Relaxed surfaces of InNb3O9 (P21)

Miller indices refer to the conventional cell with roughly a = 5.2 Å, b = 7.7 Å, c = 8.5 Å, beta = 91.1°. A slab's termination, or an adsorbate's site, needn't be the most stable one. Unless it was free, the lattice is the bulk crystal's, which may come from another functional.

A (001) slab (4 In, 12 Nb and 36 O atoms), relaxed in r2SCAN:
52
Lattice="5.095 0 0 0 7.496 0 0 0 30.8643" pbc="T T F"
O 3.884 1.922 7.559
O 3.881 5.169 7.572
O 1.908 3.543 7.91
O 1.918 7.298 8.006
In 4.96 3.544 8.226
Nb 2.391 1.573 8.572
Nb 2.387 5.528 8.585
O 0.667 2.04 9.58
O 0.674 5.033 9.602
O 3.237 1.375 10.165
O 3.236 5.736 10.166
O 0.297 7.266 11.127
Nb 4.932 1.498 11.27
Nb 4.848 5.246 11.319
O 4.29 3.523 11.441
O 1.396 2.143 12.295
O 1.423 4.965 12.314
O 4.037 5.955 13.043
O 4.014 1.164 13.088
Nb 2.4 1.919 13.812
Nb 2.339 5.544 13.798
O 1.66 7.362 13.909
O 3.149 3.631 14.184
In 4.874 7.466 14.96
O 0.91 2.149 15.197
O 1.003 5.075 15.215
O 3.369 1.327 15.649
O 3.461 5.897 15.667
In 4.592 3.718 15.905
O 1.222 7.379 16.68
O 2.711 3.614 16.956
Nb 2.032 1.796 17.066
Nb 1.972 5.667 17.052
O 0.335 2.207 17.822
O 0.357 4.912 17.776
O 2.949 1.217 18.55
O 2.976 5.891 18.569
O 0.081 7.271 19.423
Nb 4.618 1.498 19.546
Nb 4.535 5.246 19.594
O 4.075 3.518 19.738
O 1.135 1.988 20.698
O 1.134 5.123 20.699
O 3.697 1.285 21.263
O 3.705 5.788 21.284
Nb 1.985 1.78 22.279
Nb 1.981 5.321 22.292
In 4.507 7.292 22.638
O 2.453 3.55 22.858
O 2.464 7.291 22.954
O 0.491 1.421 23.292
O 0.487 5.67 23.306

A (010) slab (4 In, 12 Nb and 36 O atoms), relaxed in r2SCAN with the first 22 atoms held:
52
Lattice="5.095 0 0 0.2411 8.2618 0 0 0 29.9645" pbc="T T F"
O 4.502 6.457 12.507
O 3.439 0.978 12.589
O 3.853 3.895 12.686
Nb 0.049 0 12.822
Nb 2.528 2.469 13.152
Nb 2.866 5.735 13.275
O 0.821 1.719 13.547
O 1.39 4.35 13.507
O 1.854 7.232 13.518
O 4.727 8.062 14.886
O 3.196 2.608 14.971
O 3.621 5.38 14.988
In 5.072 3.674 15.078
O 0.835 1.805 16.255
O 1.897 7.283 16.337
O 1.483 4.367 16.434
Nb 5.046 0 16.57
Nb 2.808 5.793 16.9
Nb 2.47 2.527 17.023
O 3.482 1.029 17.266
O 3.946 3.911 17.255
O 4.515 6.543 17.295
O 4.879 8.21 7.109
O 1.305 1.681 8.648
O 2.125 4.341 8.571
Nb 0.107 0.073 8.7
O 2.003 7.197 8.695
O 3.869 1.358 9.488
Nb 2.591 2.677 9.499
Nb 2.926 5.829 9.484
O 4.58 6.677 9.543
O 4.105 4.104 9.947
O 0.646 0.18 11.206
O 1.784 2.882 11.252
O 2.131 5.7 11.269
In 0.335 4.562 11.395
O 0.771 0.236 18.652
In 0.289 4.618 18.652
O 1.735 2.898 18.79
O 2.139 5.691 18.776
O 4.499 6.588 20.024
O 3.941 3.931 20.135
O 3.515 0.942 20.169
Nb 0.374 8.254 20.252
Nb 2.531 2.435 20.673
Nb 2.888 5.809 20.857
O 1.533 4.354 21.109
O 0.82 1.71 21.214
O 1.781 7.259 21.245
In 4.941 3.702 22.054
O 3.273 2.566 22.381
O 3.8 5.457 22.406

A (10-2) slab (8 In, 24 Nb and 72 O atoms), relaxed in r2SCAN with the first 42 atoms held:
104
Lattice="7.496 0 0 0 12.932 0 0 0 27.3614" pbc="T T F"
O 3.479 12.591 11.511
In 3.672 6.648 11.61
O 1.183 11.033 11.748
Nb 1.869 3.634 11.786
Nb 5.493 3.552 11.794
O 5.86 11.034 11.815
O 3.582 4.441 11.996
Nb 5.163 12.894 12.022
Nb 1.415 0.038 12.085
O 7.33 8.491 12.11
O 2.112 1.898 12.291
Nb 5.617 9.298 12.32
Nb 1.745 9.38 12.313
O 4.931 1.899 12.358
In 7.42 6.284 12.496
O 7.227 0.341 12.596
O 3.564 9.805 12.846
O 2.1 7.303 13.033
O 5.027 7.364 13.105
O 1.1 4.431 13.386
O 5.888 4.386 13.461
O 2.14 12.465 13.9
O 4.848 12.421 13.975
O 1.279 9.488 14.256
O 5.848 9.549 14.328
O 7.312 7.047 14.515
O 3.479 3.579 14.766
In 3.672 10.567 14.866
O 1.183 2.021 15.003
Nb 5.493 7.472 15.049
Nb 1.869 7.554 15.041
O 5.86 2.021 15.07
Nb 5.163 3.882 15.277
Nb 1.415 3.957 15.34
O 3.582 8.361 15.251
O 7.33 12.411 15.365
O 2.112 5.818 15.547
Nb 5.617 0.286 15.575
Nb 1.745 0.367 15.568
O 4.931 5.819 15.613
In 7.42 10.204 15.751
O 7.227 4.26 15.851
O 4.886 4.505 7.58
O 2.312 4.598 7.589
O 0.016 12.604 7.65
O 1.787 1.794 7.849
O 3.759 0.174 8.037
O 5.975 1.789 8.049
O 1.418 7.297 8.142
O 3.63 8.827 8.138
In 3.578 2.953 8.303
O 5.852 7.237 8.288
O 5.448 10.869 8.321
O 2.056 10.911 8.408
Nb 1.713 12.82 8.368
Nb 5.609 12.848 8.38
O 7.35 4.825 8.792
Nb 5.314 9.015 8.807
Nb 1.699 9.073 8.846
Nb 1.727 5.609 8.936
In 0.109 2.715 8.992
Nb 5.492 5.475 8.965
O 7.396 9.283 9.057
O 3.595 6.059 9.583
O 2.034 3.463 9.848
O 4.95 3.548 9.902
O 1.246 0.32 10.102
O 5.831 0.153 10.175
O 2.231 8.599 10.612
O 4.891 8.623 10.637
O 1.357 5.677 11.001
O 5.83 5.694 11.091
O 7.297 3.148 11.19
O 3.549 0.772 16.171
O 2.082 11.158 16.271
O 5.105 11.175 16.36
O 1.143 8.228 16.724
O 5.979 8.253 16.75
O 2.083 3.767 17.187
O 4.994 3.6 17.259
O 1.202 0.372 17.459
O 5.782 0.456 17.514
O 7.343 10.793 17.779
O 3.648 7.569 18.305
In 3.857 1.205 18.369
Nb 5.475 11.243 18.425
Nb 1.744 11.377 18.396
Nb 5.447 7.779 18.515
Nb 1.566 7.836 18.555
O 3.602 12.027 18.57
Nb 1.861 4.004 18.982
Nb 5.461 4.032 18.994
O 5.804 5.941 18.953
O 1.7 5.983 19.041
In 7.326 0.967 19.059
O 2.104 9.615 19.074
O 7.378 8.025 19.223
O 5.166 9.555 19.219
O 2.227 2.13 19.312
O 0.011 3.746 19.325
O 5.535 2.126 19.513
O 3.764 4.248 19.711
O 1.138 12.346 19.781
O 6.06 12.253 19.772
